Relaxed point defects in YVO4 (I41/a)

Each is one defect in a periodic cell, named by the atoms that it adds and removes. Nearby atoms may have rearranged, and its site needn't be the most stable one. Unless it was free, the lattice is the bulk crystal's, which may come from another functional.

One interstitial Si atom (O48SiV12Y12, net moment 2 μB), relaxed in r2SCAN with the lattice free:
73
Lattice="2.5141 7.6377 -5.605 2.5414 7.6106 5.5804 15.1258 15.2623 -0.0006" pbc="T T T"
V 5.069 11.472 -4.191
V 10.132 16.5 -4.162
Y 12.606 19.059 -4.216
Y 7.598 13.982 -4.13
V 2.418 6.284 -3.267
O 4.353 10.163 -3.309
O 10.804 17.846 -3.331
O 14.35 20.307 -3.277
O 16.078 22.775 -3.349
O 5.785 12.71 -3.236
O 9.361 15.248 -3.249
O 13.493 17.638 -2.447
O 1.862 5.003 -2.317
O 6.892 10.21 -2.321
O 8.347 12.734 -2.306
O 11.836 15.237 -2.292
O 3.27 7.614 -2.052
Y 5.175 8.915 -1.468
Y 15.173 19.137 -1.461
V 7.636 11.459 -1.396
Y 10.093 13.987 -1.367
V 7.562 16.518 -1.404
V 12.595 16.509 -1.428
Y 15.225 24.098 -1.364
Y 5.053 13.962 -1.317
V 17.702 26.685 -1.326
Si 2.896 7.017 -0.55
O 11.35 17.35 -0.613
O 1.222 2.015 -0.515
O 6.317 7.065 -0.504
O 3.896 10.653 -0.538
O 8.91 10.68 -0.55
O 6.384 12.19 -0.47
O 13.887 20.908 -0.523
O 8.721 15.716 -0.415
O 13.803 15.766 -0.448
O 16.424 22.356 -0.375
O 3.766 5.671 -0.314
O 11.503 12.349 -0.336
O 6.363 9.527 0.446
O 13.855 18.413 0.378
O 3.654 8.06 0.499
O 8.911 13.164 0.459
O 11.269 14.872 0.461
O 8.853 18.333 0.457
O 11.302 19.797 0.526
O 13.94 23.396 0.535
O 16.359 24.994 0.453
O 16.345 19.758 0.553
O 19.172 28.42 0.699
O 6.044 14.795 0.819
Y 5.136 11.181 1.34
V 12.464 13.898 1.261
V 7.696 14.054 1.335
Y 15.088 16.796 1.345
Y 10.122 16.591 1.372
V 12.608 19.088 1.374
Y 15.158 21.567 1.412
V 17.423 24.232 1.694
O 11.988 17.732 2.233
O 6.702 12.784 2.259
O 8.396 15.347 2.293
O 13.362 20.328 2.304
O 18.492 25.498 2.31
O 16.875 22.733 2.401
O 5.861 10.114 3.313
O 9.337 12.682 3.291
O 10.898 15.28 3.292
O 14.408 17.848 3.32
O 4.294 7.579 3.351
O 15.897 20.32 3.386
V 10.125 13.98 4.147
Y 7.484 11.582 4.187
